Relaxed structures: Pm-3m Ni3Si(111) on P-3m1 Ge2Sb2Te5(0001)

3 cells of Ni3Si(111) on 4 of Ge2Sb2Te5(0001), with [11-2] along [11-20]; the film is strained by +0.2% and +0.2% in the plane and +0.0% along its normal. The learned potential PET-MAD placed the film on the substrate, for up to three pairs of terminations. DFT then relaxed up to 6 Å on each side of the interface, with the rest of the substrate held and the rest of the film rigid, and the same atoms of each slab alone.

The interface (16 Ge, 54 Ni, 16 Sb, 18 Si and 40 Te atoms), relaxed in r2SCAN+rVV10:
144
Lattice="8.4865 0 0 -4.2433 7.3495 0 0 0 57.6" pbc="T T F"
Te 2.125 1.227 6.901
Te 6.368 1.227 6.901
Te 0.003 4.902 6.901
Te 4.247 4.902 6.901
Sb 0.006 0.004 8.607
Sb 4.249 0.004 8.607
Sb -2.116 3.679 8.607
Sb 2.127 3.679 8.607
Te 0.002 2.452 10.623
Te 4.245 2.452 10.623
Te -2.12 6.127 10.623
Te 2.124 6.127 10.623
Ge 2.122 1.225 12.282
Ge 6.365 1.225 12.282
Ge 0 4.9 12.282
Ge 4.243 4.9 12.282
Te 0 0 14.001
Te 4.243 0 14.001
Te -2.122 3.675 14.001
Te 2.122 3.675 14.001
Ge 0 2.45 15.72
Ge 4.243 2.45 15.72
Ge -2.122 6.125 15.72
Ge 2.122 6.125 15.72
Te 2.122 1.225 17.379
Te 6.365 1.225 17.379
Te 0 4.9 17.379
Te 4.243 4.9 17.379
Sb 0 0 19.409
Sb 4.243 0 19.409
Sb -2.122 3.675 19.409
Sb 2.122 3.675 19.409
Te 0 2.45 21.111
Te 4.243 2.45 21.111
Te -2.122 6.125 21.111
Te 2.122 6.125 21.111
Te 2.122 1.225 24.221
Te 6.365 1.225 24.221
Te 0 4.9 24.221
Te 4.243 4.9 24.221
Sb 0 0 25.924
Sb 4.243 0 25.924
Sb -2.122 3.675 25.924
Sb 2.122 3.675 25.924
Te 0 2.45 27.953
Te 4.243 2.45 27.953
Te -2.122 6.125 27.953
Te 2.122 6.125 27.953
Ge 2.122 1.225 29.613
Ge 6.365 1.225 29.613
Ge 0 4.9 29.613
Ge 4.243 4.9 29.613
Te 0 0 31.331
Te 4.243 0 31.331
Te -2.122 3.675 31.331
Te 2.122 3.675 31.331
Ge 0 2.45 33.05
Ge 4.243 2.45 33.05
Ge -2.122 6.125 33.05
Ge 2.122 6.125 33.05
Te 2.12 1.126 34.727
Te 6.326 1.275 34.732
Te 0.115 4.9 34.739
Te 4.271 4.882 34.703
Sb 4.234 0.023 36.67
Sb 2.158 3.549 36.728
Sb -2.04 3.773 36.734
Sb 8.348 0.018 36.777
Te 0.023 2.448 38.536
Te 4.588 2.449 38.558
Te 1.984 5.814 38.562
Te -2.268 6.387 38.561
Ni 2.851 0.025 40.754
Ni 0.729 1.221 40.773
Ni 4.994 1.207 40.751
Ni -1.39 2.454 40.77
Ni 0.733 3.67 40.765
Ni 4.958 3.664 40.778
Ni 2.858 4.916 40.78
Ni -3.496 6.107 40.772
Ni 0.71 6.112 40.752
Si 7.129 0.048 40.985
Si 2.796 2.455 40.981
Si -1.365 4.845 40.984
Si 1.437 0.007 42.767
Ni -0.672 1.25 42.837
Ni 3.574 1.218 42.789
Ni 1.417 2.45 42.834
Si 5.689 2.446 42.769
Ni -0.668 3.657 42.836
Ni 3.553 3.696 42.804
Ni -2.817 4.884 42.803
Si 1.434 4.896 42.768
Ni -0.68 6.141 42.79
Ni 3.583 6.124 42.802
Ni 1.424 7.344 42.792
Si 4.268 0 44.835
Ni 2.157 1.215 44.783
Ni 6.376 1.222 44.783
Ni 4.27 2.454 44.774
Ni -2.101 3.673 44.792
Ni 2.145 3.679 44.791
Ni 0.029 4.913 44.783
Si 4.267 4.899 44.837
Ni -2.102 6.124 44.773
Ni 2.151 6.12 44.774
Ni -4.214 7.348 44.791
Si 0.025 2.449 44.854
Si 7.098 0.001 46.78
Ni 0.735 1.224 46.79
Ni 4.972 1.226 46.788
Ni -1.392 2.446 46.789
Si 2.855 2.45 46.78
Ni 0.729 3.676 46.788
Ni 4.978 3.674 46.79
Si -1.388 4.9 46.78
Ni 2.851 4.896 46.789
Ni -3.515 6.126 46.788
Ni 0.735 6.123 46.79
Ni -1.392 7.346 46.789
Si 1.444 0 48.795
Ni 5.681 0.004 48.762
Ni -0.682 1.222 48.759
Ni 3.556 1.224 48.76
Si 5.687 2.45 48.795
Ni 1.437 2.454 48.762
Ni -0.688 3.674 48.76
Ni 3.562 3.672 48.759
Ni -2.806 4.904 48.762
Si 1.444 4.9 48.795
Ni -0.682 6.122 48.759
Ni 3.556 6.124 48.76
Ni 0.045 0.001 50.734
Si 4.268 0.001 50.729
Ni 2.141 1.214 50.739
Ni 6.384 1.24 50.739
Si 0.025 2.451 50.729
Ni 4.288 2.451 50.734
Ni -2.103 3.664 50.739
Ni 2.141 3.689 50.739
Ni 0.045 4.901 50.734
Si 4.268 4.901 50.729
Ni -2.103 6.139 50.739
Ni 2.141 6.113 50.739

The strained slab of Pm-3m Ni3Si(111) alone (54 Ni and 18 Si atoms), relaxed in r2SCAN+rVV10:
72
Lattice="8.4865 0 0 -4.2433 7.3495 0 0 0 23.04" pbc="T T F"
Si 2.846 2.439 6.544
Si -1.397 4.889 6.544
Si 2.846 7.339 6.544
Ni 0.733 1.208 6.558
Ni 4.978 1.232 6.556
Ni -1.406 2.443 6.558
Ni 0.734 3.682 6.556
Ni 4.976 3.658 6.558
Ni 2.837 4.893 6.558
Ni -3.509 6.131 6.556
Ni 0.733 6.108 6.558
Ni -1.406 7.343 6.558
Ni -0.687 1.22 8.534
Ni 3.56 1.214 8.535
Ni 1.428 2.443 8.535
Si 5.679 2.444 8.505
Ni -0.683 3.664 8.535
Ni 3.556 3.669 8.534
Ni -2.815 4.893 8.535
Si 1.436 4.894 8.505
Ni -0.687 6.119 8.534
Ni 3.56 6.114 8.535
Si -2.808 7.344 8.505
Ni 1.428 7.343 8.535
Ni 2.142 1.216 10.518
Ni 6.382 1.22 10.518
Si 0.02 2.443 10.53
Ni 4.267 2.444 10.518
Ni -2.101 3.666 10.518
Ni 2.139 3.67 10.518
Ni 0.023 4.894 10.518
Si 4.263 4.893 10.53
Ni -2.105 6.12 10.518
Ni 2.142 6.116 10.518
Ni -4.22 7.344 10.518
Si 0.02 7.343 10.53
Ni 0.731 1.218 12.515
Ni 4.968 1.22 12.513
Ni -1.396 2.441 12.514
Si 2.851 2.445 12.505
Ni 0.725 3.67 12.513
Ni 4.974 3.668 12.515
Si -1.392 4.895 12.505
Ni 2.847 4.89 12.514
Ni -3.519 6.12 12.513
Ni 0.731 6.118 12.515
Ni -1.396 7.34 12.514
Si 2.851 7.345 12.505
Ni -0.686 1.216 14.484
Ni 3.552 1.219 14.485
Ni 1.434 2.449 14.487
Si 5.683 2.444 14.52
Ni -0.692 3.668 14.485
Ni 3.558 3.666 14.484
Ni -2.81 4.899 14.487
Si 1.44 4.894 14.52
Ni -0.686 6.116 14.484
Ni 3.552 6.118 14.485
Si -2.804 7.344 14.52
Ni 1.433 7.348 14.487
Ni 2.137 1.208 16.463
Ni 6.38 1.234 16.464
Si 0.021 2.446 16.454
Ni 4.285 2.446 16.459
Ni -2.107 3.658 16.463
Ni 2.137 3.684 16.464
Ni 0.041 4.896 16.459
Si 4.264 4.896 16.454
Ni -2.106 6.134 16.464
Ni 2.137 6.108 16.463
Ni -4.202 7.346 16.459
Si 0.021 7.345 16.454
